Relaxed structures: Pm-3m Na3OCl(110) on I-42d CuGaS2(110)

3 cells of Na3OCl(110) on 2 of CuGaS2(110), with [1-11] along [1-10]; the film is strained by −2.3% and −3.6% in the plane and +2.0% along its normal. The learned potential PET-MAD placed the film on the substrate, for up to three pairs of terminations. DFT then relaxed up to 6 Å on each side of the interface, with the rest of the substrate held and the rest of the film rigid, and the same atoms of each slab alone.

The interface (18 Cl, 24 Cu, 24 Ga, 54 Na, 18 O and 48 S atoms), relaxed in r2SCAN+rVV10:
186
Lattice="4.3727 6.0972 0 -8.5019 6.0972 0 0 0 56" pbc="T T F"
S -3.189 2.337 7.35
S -5.254 8.434 7.35
S -7.486 5.406 7.675
S -1.048 5.406 7.675
Cu -1.369 3.237 8.204
Ga -5.573 6.471 8.195
Ga 0.864 6.471 8.195
Cu -3.434 9.334 8.204
Cu -6.149 8.968 9.372
Cu 0.289 8.968 9.372
S -4.242 5.25 9.55
S 2.195 5.25 9.55
Ga -2.126 6.092 9.547
Ga 4.312 6.092 9.547
S 0.088 2.283 9.583
S -1.976 8.38 9.583
S -3.174 2.287 11.416
Ga -1.013 3.061 11.426
S -7.455 5.346 11.434
S -1.018 5.346 11.434
Cu -5.294 6.093 11.412
Cu 1.143 6.093 11.412
S -5.239 8.384 11.416
Ga -3.078 9.158 11.426
Cu 0 0 13.303
S 0.029 2.285 13.304
Ga -4.251 3.049 13.303
Ga 2.186 3.049 13.303
S -4.22 5.337 13.301
S 2.218 5.337 13.301
Cu -2.065 6.097 13.303
S -2.035 8.382 13.304
S -3.187 2.288 15.18
Cu -1.032 3.049 15.178
S -1.003 5.334 15.176
Ga -5.283 6.097 15.178
Ga 1.154 6.097 15.178
S -5.252 8.385 15.18
Cu -3.097 9.146 15.178
S -3.067 11.431 15.176
Ga 0 0 17.054
S 0.031 2.288 17.052
Cu -4.251 3.049 17.054
Cu 2.186 3.049 17.054
S -4.221 5.334 17.056
S 2.216 5.334 17.056
Ga -2.065 6.097 17.054
S -2.033 8.385 17.052
Ga -1.032 3.049 18.93
S -7.438 5.337 18.932
S -1.001 5.337 18.932
Cu -5.283 6.097 18.93
Cu 1.154 6.097 18.93
S -5.254 8.382 18.928
S 1.183 8.382 18.928
Ga -3.097 9.146 18.93
Cu 0 0 20.806
S 0.029 2.285 20.807
Ga -4.251 3.049 20.806
Ga 2.186 3.049 20.806
S -4.22 5.337 20.804
S 2.218 5.337 20.804
Cu -2.065 6.097 20.806
S -2.035 8.382 20.807
S -3.187 2.288 22.683
Cu -1.032 3.049 22.681
S -1.003 5.334 22.68
Ga -5.283 6.097 22.681
Ga 1.154 6.097 22.681
S -5.252 8.385 22.683
Cu -3.097 9.146 22.681
S -3.067 11.431 22.68
S 0.002 2.287 24.541
S -4.191 5.313 24.541
Ga -8.5 6.098 24.537
S -2.026 8.398 24.541
Cu 2.154 3.054 24.56
S 2.212 5.346 24.574
Ga -2.049 6.12 24.551
Cu 0.144 9.117 24.617
Ga -1.196 3.01 26.371
S -7.357 5.342 26.367
S -0.971 5.301 26.412
S -5.211 8.322 26.364
Cu -5.143 6.01 26.483
Ga -3.052 9.149 26.458
Cu 1.245 6.019 26.591
S 1.076 8.342 26.566
Ga 1.911 3.394 27.654
Cu 4.057 6.298 27.724
Cu -2.495 6.167 27.772
S -0.012 2.369 28.243
S -2.084 8.338 28.304
S 2.266 5.347 28.548
S -4.4 5.372 28.498
Ga -4.255 3.132 28.59
Na 0.353 6.415 30.247
O 0.547 8.653 30.215
Na -3.915 7.336 30.446
Na 0.481 1.037 30.713
Na -1.66 3.25 30.815
Na -1.896 9.609 30.886
Na 2.496 3.641 31.269
O 0.393 3.041 31.628
O -3.906 9.195 31.628
Cl -1.811 6.044 31.842
Cl -5.9 6.008 31.957
Cl 2.484 6.352 32.013
Na 0.268 4.618 33.217
Na -3.762 10.793 33.191
Na -3.854 4.777 33.323
Na 0.387 7.669 33.306
Na -3.982 7.877 33.388
Na 0.245 1.79 33.469
Cl -1.954 3.161 34.794
Cl -1.564 9.25 34.752
Na 2.513 6.069 34.851
O -8.21 6.182 34.901
Na -6.063 6.197 34.873
O -3.909 6.235 34.924
Na -1.774 6.233 34.901
O 0.359 6.158 34.886
Cl -6.051 9.232 35.03
Na 0.309 1.616 36.515
Na -3.942 4.665 36.514
Na 0.35 4.665 36.514
Na -3.901 7.713 36.515
Na 0.39 7.713 36.515
Na -3.861 10.762 36.514
O -3.963 3.14 38.112
Na -1.818 3.142 38.113
O 0.328 3.14 38.112
Cl -6.067 6.19 38.113
Cl -1.776 6.19 38.113
Cl 2.516 6.19 38.113
Na -6.028 9.239 38.113
O -3.882 9.237 38.112
Na -1.737 9.239 38.113
Na 0.309 1.616 39.711
Na -3.942 4.664 39.711
Na 0.35 4.664 39.711
Na -3.901 7.713 39.711
Na 0.39 7.713 39.711
Na -3.861 10.762 39.711
Cl -1.816 3.141 41.31
O -8.214 6.189 41.309
Na -6.069 6.191 41.309
O -3.922 6.189 41.309
Na -1.777 6.191 41.309
O 0.369 6.189 41.309
Na 2.514 6.191 41.309
Cl -6.027 9.238 41.31
Cl -1.735 9.238 41.31
Na 0.309 1.616 42.907
Na -3.942 4.665 42.907
Na 0.35 4.665 42.907
Na -3.901 7.713 42.907
Na 0.39 7.713 42.907
Na -3.861 10.762 42.907
Na -1.819 3.113 44.526
O -3.965 3.152 44.519
O 0.326 3.152 44.519
Cl -6.077 6.223 44.451
Cl -1.785 6.223 44.451
Cl 2.506 6.223 44.451
Na -6.03 9.21 44.526
O -3.884 9.249 44.519
Na -1.738 9.21 44.526
Na -3.94 4.883 45.9
Na 0.351 4.883 45.9
Na -3.859 10.981 45.9
Na 0.312 1.727 46.251
Na -3.898 7.825 46.251
Na 0.394 7.825 46.251
Cl -1.813 3.148 47.576
Cl -6.024 9.246 47.576
Cl -1.732 9.246 47.576
O -8.217 6.129 47.739
O -3.925 6.129 47.739
O 0.366 6.129 47.739
Na -6.073 6.514 47.965
Na -1.781 6.514 47.965
Na 2.51 6.514 47.965
Na -3.95 4.249 48.765
Na 0.341 4.249 48.765
Na -3.869 10.347 48.765

The strained slab of Pm-3m Na3OCl(110) alone (18 Cl, 54 Na and 18 O atoms), relaxed in r2SCAN+rVV10:
90
Lattice="4.3727 6.0972 0 -8.5019 6.0972 0 0 0 32" pbc="T T F"
Na 0.305 1.165 6.963
Na -3.906 7.263 6.963
Na 0.386 7.263 6.963
Na -1.817 3.471 7.708
Na 2.475 3.471 7.708
Na -1.735 9.568 7.708
O -3.963 3.077 7.941
O 0.329 3.077 7.941
O -3.882 9.175 7.941
Cl -6.059 6.194 8.111
Cl -1.768 6.194 8.111
Cl 2.524 6.194 8.111
Na -3.936 4.763 9.45
Na 0.356 4.763 9.45
Na -3.854 10.86 9.45
Na 0.306 1.844 9.799
Na -3.904 7.941 9.799
Na 0.387 7.941 9.799
Na -6.069 6.146 11.179
Na -1.778 6.146 11.179
Na 2.514 6.146 11.179
O -8.215 6.2 11.175
O -3.923 6.2 11.175
O 0.368 6.2 11.175
Cl -1.823 3.172 11.259
Cl -6.034 9.269 11.259
Cl -1.742 9.269 11.259
Na 0.306 1.615 12.805
Na -3.945 4.664 12.804
Na 0.347 4.664 12.804
Na -3.904 7.712 12.805
Na 0.387 7.712 12.805
Na -3.864 10.761 12.804
O -3.966 3.139 14.402
Na -1.821 3.141 14.403
O 0.325 3.139 14.402
Cl -6.07 6.189 14.403
Cl -1.779 6.189 14.403
Cl 2.513 6.189 14.403
Na -6.031 9.238 14.403
O -3.885 9.237 14.402
Na -1.74 9.238 14.403
Na 0.306 1.616 16.001
Na -3.945 4.664 16.001
Na 0.347 4.664 16.001
Na -3.904 7.713 16.001
Na 0.387 7.713 16.001
Na -3.864 10.761 16.001
Cl -1.819 3.14 17.6
O -8.217 6.188 17.599
Na -6.072 6.19 17.599
O -3.926 6.188 17.599
Na -1.78 6.19 17.599
O 0.366 6.188 17.599
Na 2.511 6.19 17.599
Cl -6.03 9.238 17.6
Cl -1.738 9.238 17.6
Na 0.306 1.615 19.198
Na -3.945 4.664 19.197
Na 0.347 4.664 19.197
Na -3.904 7.712 19.198
Na 0.387 7.712 19.198
Na -3.864 10.761 19.197
Cl -6.08 6.223 20.741
Cl -1.788 6.223 20.741
Cl 2.503 6.223 20.741
Na -1.822 3.112 20.816
O -3.968 3.151 20.809
O 0.323 3.151 20.809
Na -6.033 9.21 20.816
O -3.887 9.248 20.809
Na -1.741 9.21 20.816
Na -3.943 4.883 22.19
Na 0.348 4.883 22.19
Na -3.862 10.98 22.19
Na 0.309 1.727 22.541
Na -3.901 7.824 22.541
Na 0.391 7.824 22.541
Cl -1.817 3.148 23.866
Cl -6.027 9.245 23.866
Cl -1.735 9.245 23.866
O -8.22 6.128 24.029
O -3.928 6.128 24.029
O 0.363 6.128 24.029
Na -6.076 6.514 24.255
Na -1.784 6.514 24.255
Na 2.507 6.514 24.255
Na -3.953 4.249 25.055
Na 0.338 4.249 25.055
Na -3.872 10.346 25.055
